Relaxed structures: amorphous Co66B34

A learned potential made each cell by melting and quenching, and DFT then relaxed it at 0 K.

A cell of the glass, with its volume free (34 B and 66 Co atoms), relaxed in r2SCAN:
100
Lattice="9.6363 0 0 0 9.6363 0 0 0 9.6363" pbc="T T T"
Co 7.064 7.673 0.061
Co 5.678 2.884 0.182
Co 9.357 1.515 0.339
B 1.749 0.559 0.361
B 0.467 3.405 0.385
B 3.881 3.86 0.354
Co 5.739 0.336 0.523
Co 0.191 5.589 0.526
B 7.619 5.753 0.701
B 7.844 0.027 0.815
Co 3.279 5.914 0.811
B 3.371 9.416 0.868
Co 3.483 1.828 1.013
Co 9.328 7.814 1.224
Co 2.061 4 1.413
B 3.272 7.766 1.512
B 1.577 6.993 1.62
Co 5.664 6.655 1.803
Co 7.49 1.914 1.926
Co 1.249 1.79 2.097
Co 9.214 3.735 2.14
Co 6.83 4.368 2.063
Co 1.75 8.993 2.07
Co 4.491 4.084 2.246
Co 9.103 0.179 2.387
Co 7.122 8.568 2.357
Co 5.259 1.732 2.469
Co 4.718 8.869 2.495
Co 8.106 6.28 2.609
B 2.925 2.798 2.89
Co 0.804 5.657 2.939
B 4.276 5.905 3.093
Co 3.148 0.811 3.291
B 1.217 3.478 3.272
Co 2.743 7.121 3.34
B 7.726 3.167 3.509
B 6.187 5.936 3.519
B 1.035 0.419 3.666
B 5.983 3.412 3.705
Co 0.253 7.912 3.739
Co 9.218 1.878 4.005
Co 2.716 4.646 3.974
B 6.194 9.001 4.008
B 4.893 0.523 4.249
B 2.163 8.847 4.256
Co 6.673 1.563 4.363
Co 4.269 2.625 4.489
Co 4.918 7.28 4.527
Co 7.368 4.812 4.638
B 9.056 6.118 4.561
Co 4.952 4.875 4.732
Co 7.267 7.276 4.699
Co 8.252 9.38 4.666
Co 1.885 2.194 4.779
Co 0.133 4.195 4.821
B 8.076 2.965 5.235
Co 1.475 6.271 5.251
B 3.107 7.808 5.294
Co 0.792 0.077 5.639
Co 3.369 0.205 5.673
B 5.091 1.386 5.896
Co 6.025 9.296 5.91
Co 9.414 7.445 6.135
Co 5.965 3.198 6.203
B 8.035 5.957 6.178
Co 2 4.122 6.343
Co 3.493 6.088 6.349
Co 7.759 1.423 6.469
B 4.259 4.254 6.519
Co 0.36 2.353 6.564
Co 5.996 5.658 6.78
B 8.743 9.257 6.783
B 2.023 1.124 6.895
Co 3.58 2.39 6.869
Co 8.14 3.932 6.931
Co 2.07 8.235 7.047
Co 7.269 7.759 7.131
Co 4.465 8.028 7.066
Co 1.317 6.144 7.773
Co 5.55 1.208 7.858
B 6.958 2.579 8.041
Co 0.66 0.332 8.14
B 6.455 4.226 8.091
B 8.72 2.079 8.174
Co 0.434 4.149 8.177
Co 3.296 4.557 8.289
Co 8.086 5.845 8.318
B 5.776 7.007 8.26
B 5.89 8.839 8.286
B 3.243 6.687 8.38
Co 7.759 0.094 8.478
Co 3.295 0.343 8.488
Co 9.359 7.836 8.478
Co 1.875 2.377 8.824
B 3.99 2.442 8.777
Co 5.642 5.373 9.464
Co 4.489 7.907 9.545
Co 1.946 7.978 9.473
B 7.318 1.67 9.571
Co 8.015 3.712 9.565

A cell of the glass, with its volume free (34 B and 66 Co atoms), relaxed in r2SCAN:
100
Lattice="9.6164 0 0 0 9.6164 0 0 0 9.6164" pbc="T T T"
Co 1.284 2.059 0.047
Co 3.386 5.983 0.075
Co 5.453 9.015 0.105
B 5.525 3.324 0.184
B 7.284 3.943 0.347
Co 7.035 1.964 0.644
Co 5.807 5.233 0.723
B 7.318 9.397 0.793
Co 3.599 2.404 0.95
Co 9.56 7.123 0.877
Co 7.138 7.354 0.941
Co 9.087 0.877 0.977
Co 2.406 7.979 1.124
Co 8.924 3.531 1.383
B 7.854 5.387 1.377
B 4.019 9.447 1.523
B 1.808 5.987 1.608
B 0.661 8.909 1.65
Co 1.609 3.884 1.709
Co 4.78 7.339 1.768
Co 2.121 0.688 1.865
B 0.173 5.312 1.992
Co 3.853 4.739 2.081
B 0.606 2.161 2.172
Co 5.53 2.914 2.161
Co 6.043 0.316 2.284
B 6.346 6.114 2.468
Co 8.329 8.819 2.517
B 3.031 6.686 2.666
Co 8.167 1.859 2.95
Co 7.291 4.247 3.035
Co 8.418 6.427 3.026
Co 1.091 7.493 3.089
Co 4.067 1.276 3.163
B 5.447 4.615 3.431
Co 3.399 8.559 3.398
Co 0.477 0.493 3.525
Co 2.096 2.521 3.503
Co 2.156 5.111 3.692
Co 6.317 7.891 3.683
Co 9.581 4.035 3.763
B 7.342 0.136 4.022
Co 4.479 6.247 4.106
B 6.657 5.867 4.18
B 5.54 0.091 4.294
Co 6.217 2.002 4.261
Co 4.193 3.374 4.28
B 0.379 6.15 4.353
B 7.93 3.115 4.601
B 1.544 8.674 4.653
Co 9.066 8.21 4.882
Co 2.54 0.682 5.067
B 4.502 1.186 5.223
B 2.31 3.642 5.182
Co 2.337 6.932 5.155
Co 8.348 1.266 5.427
Co 8.317 5.821 5.369
Co 0.799 2.414 5.491
Co 6.371 4.265 5.452
Co 4.41 8.531 5.499
B 0.593 0.257 5.63
Co 0.968 4.996 5.869
Co 6.109 6.788 5.886
Co 3.6 4.879 6.001
Co 6.817 9.092 5.979
B 4.056 6.747 6.33
Co 8.587 3.664 6.376
B 7.997 7.455 6.43
Co 3.451 2.525 6.463
Co 6.037 1.746 6.611
B 5.038 3.645 6.754
Co 1.913 8.498 6.86
Co 3.847 0.43 7.139
B 7.27 5.524 7.069
Co 9.045 9.225 7.144
Co 1.44 1.136 7.397
B 8.01 1.996 7.404
Co 1.654 3.632 7.65
Co 2.352 6.09 7.573
B 9.576 4.94 7.687
B 5.624 9.345 7.684
Co 5.26 5.691 7.773
Co 0.006 7.003 7.789
Co 6.635 3.628 8.033
Co 4.123 7.832 7.974
Co 6.854 7.658 8.071
Co 7.364 0.426 8.486
B 9.342 1.219 8.531
B 2.986 2.118 8.469
Co 4.082 3.87 8.526
Co 8.959 3.217 8.699
Co 5.104 1.621 8.765
B 2.221 7.71 8.772
Co 8.012 5.562 8.96
B 8.438 8.269 9.159
Co 0.765 9.051 9.163
Co 3.081 0.195 9.298
Co 0.916 5.212 9.437
B 5.342 6.969 9.421
B 2.426 3.811 9.547

A cell of the glass, with its volume free (34 B and 66 Co atoms), relaxed in r2SCAN:
100
Lattice="9.5993 0 0 0 9.5993 0 0 0 9.5993" pbc="T T T"
B 0.477 1.112 0.018
Co 9.089 6.576 0.113
Co 3.49 7.584 0.127
Co 8.963 9.02 0.13
Co 8.511 3.906 0.22
Co 6.471 0.111 0.294
Co 4.703 2.156 0.356
B 1.492 6.556 0.471
Co 1.87 9.294 0.461
B 6.777 2.356 0.557
B 0.277 2.634 0.814
Co 1.211 4.47 0.77
Co 6.905 5.518 0.923
B 4.448 5.771 0.865
Co 2.151 2.009 1.001
Co 5.675 7.477 1.021
B 5.664 3.773 1.247
Co 8.398 1.446 1.378
Co 4.24 9.569 1.433
Co 3.559 4.026 1.508
Co 0.674 7.777 1.978
B 2.727 8.311 2.026
Co 9.164 5.549 2.156
Co 2.693 6.213 2.171
Co 7.934 8.658 2.217
Co 6.248 1.285 2.413
Co 7.381 3.597 2.446
B 5.862 8.951 2.366
B 2.731 0.512 2.514
Co 0.721 0.627 2.569
Co 0.218 3.204 2.707
B 1.812 4.435 2.697
Co 5.23 5.448 2.702
B 6.451 7.243 2.925
B 7.286 5.599 3.055
Co 2.589 2.426 3.22
Co 4.369 7.772 3.179
Co 5.085 3.02 3.277
B 3.393 4.357 3.528
Co 8.258 1.001 3.689
B 0.052 8.505 3.806
Co 4.276 0.691 3.903
B 8.766 4.737 3.917
Co 2.146 8.664 3.946
Co 0.922 6.42 4.01
B 6.938 2.394 4.108
B 0.942 2.067 4.201
Co 8.16 7.054 4.153
Co 6.422 9.032 4.284
B 4.841 4.64 4.553
B 2.433 0.974 4.733
Co 1.453 4.141 4.693
Co 6.849 4.386 4.75
Co 3.328 5.992 4.781
Co 5.824 6.554 4.811
Co 8.864 2.909 4.995
B 8.344 8.943 4.968
Co 0.41 0.466 5.198
Co 3.664 3.07 5.253
B 2.159 7.447 5.521
Co 4.317 8.315 5.485
Co 9.126 5.336 5.806
Co 5.89 2.548 5.898
B 1.478 5.921 6.009
Co 0.153 7.738 6.044
B 5.851 0.12 6.22
Co 7.747 0.908 6.191
Co 1.761 2.125 6.315
Co 4.04 0.963 6.377
Co 7.153 8.051 6.385
Co 4.828 4.864 6.524
Co 2.223 9.158 6.463
B 0.454 3.735 6.618
B 5.302 6.901 6.724
B 9.345 2.056 6.831
Co 2.464 4.406 6.949
Co 6.946 5.672 6.86
Co 8.037 3.599 7.133
Co 3.246 6.892 7.197
B 8.679 6.572 7.431
Co 0.386 0.37 7.684
Co 4.191 2.938 7.653
B 8.832 8.277 7.825
Co 5.906 1.314 7.926
Co 5.112 8.541 7.88
B 7.417 9.419 8.009
Co 0.569 5.275 8.07
B 3.078 8.85 8.239
Co 2.708 1.27 8.387
Co 1.249 7.703 8.364
Co 0.859 2.858 8.471
Co 8.142 1.72 8.636
B 7.733 5.352 8.62
Co 5.246 6.074 8.627
Co 6.291 3.792 8.725
Co 7.17 7.452 8.751
B 4.372 0.303 9.094
Co 2.872 5.439 9.093
B 2.82 3.348 9.192
B 4.464 4.197 9.303

A cell of the glass, with its volume free (34 B and 66 Co atoms), relaxed in r2SCAN:
100
Lattice="9.5928 0 0 0 9.5928 0 0 0 9.5928" pbc="T T T"
B 1.248 7.05 0.013
B 7.319 6.527 0.068
B 2.455 1.745 0.315
Co 5.637 7.851 0.303
Co 0.373 4.883 0.521
Co 1.545 9.171 0.627
B 5.42 1.753 0.721
Co 3.949 3.197 0.739
Co 3.189 7.355 0.69
Co 9.046 7.589 0.795
B 7.415 8.908 0.8
Co 3.927 0.373 0.937
B 1.909 3.448 0.961
Co 7.308 4.692 1.001
Co 0.539 1.904 1.076
Co 7.498 1.864 1.337
B 8.83 3.461 1.547
Co 2.62 5.221 1.725
B 0.925 6.469 1.652
B 5.494 4.218 1.807
B 4.521 8.213 1.95
Co 6.043 0.051 2.145
Co 7.021 7.312 2.185
Co 4.898 6.144 2.262
B 0.965 0.347 2.398
B 0.607 8.153 2.392
Co 2.514 1.856 2.547
Co 8.52 9.317 2.474
Co 5.303 2.314 2.63
Co 8.778 5.76 2.615
B 3.861 3.821 2.712
Co 0.801 3.952 2.761
B 6.726 5.276 2.801
Co 2.663 8.785 2.786
B 4.173 0.546 3.125
B 3.315 6.908 3.136
Co 7.637 3.489 3.235
B 7.253 1.305 3.327
Co 9.455 1.704 3.409
Co 1.344 6.675 3.523
Co 4.923 8.201 3.823
B 6.916 8.756 3.897
Co 5.371 4.468 4.038
Co 2.955 4.975 4.168
Co 8.625 7.561 4.298
Co 0.785 9.044 4.305
Co 6.581 6.487 4.396
Co 3.925 2.652 4.528
B 6.135 2.714 4.47
B 4.48 6.336 4.549
B 8.458 0.132 4.561
Co 5.57 0.793 4.649
Co 1.616 2.975 4.697
B 9.146 3.143 4.69
Co 9.544 5.055 4.749
Co 2.894 0.576 4.794
Co 2.886 7.772 5.079
Co 7.728 1.879 5.241
Co 7.366 4.362 5.531
Co 0.55 1.249 5.862
B 3.701 4.06 5.894
Co 0.859 6.924 5.899
Co 7.127 9.074 5.998
B 4.226 1.236 6.145
Co 5.325 7.418 6.113
B 1.78 9.124 6.221
Co 5.538 2.671 6.439
Co 3.316 6.008 6.41
Co 7.766 6.731 6.402
Co 2.646 2.286 6.645
Co 1.646 4.549 6.566
Co 9.171 3.275 6.73
B 9.174 5.306 6.666
Co 5.605 5.162 6.846
Co 9.378 8.843 6.841
B 5.655 0.597 6.98
Co 3.842 9.12 6.956
B 7.218 3.322 7.27
Co 7.575 1.363 7.499
Co 2.053 7.745 7.845
B 5.735 8.538 7.785
B 0.026 1.662 7.862
Co 3.876 3.946 7.937
Co 1.675 0.59 8.089
B 6.283 6.688 8.092
B 0.203 4.556 8.174
Co 7.657 5.059 8.185
Co 9.558 6.553 8.152
Co 4.237 7.001 8.191
Co 4.11 1.555 8.415
Co 7.652 8.142 8.422
Co 1.459 3.048 8.609
Co 2.396 5.45 8.845
B 0.33 8.451 8.756
Co 6.064 3.094 8.913
B 3.39 8.972 8.879
Co 6.24 0.451 9.145
Co 8.573 3.01 9.095
Co 8.86 0.434 9.346
Co 5.199 5.313 9.52
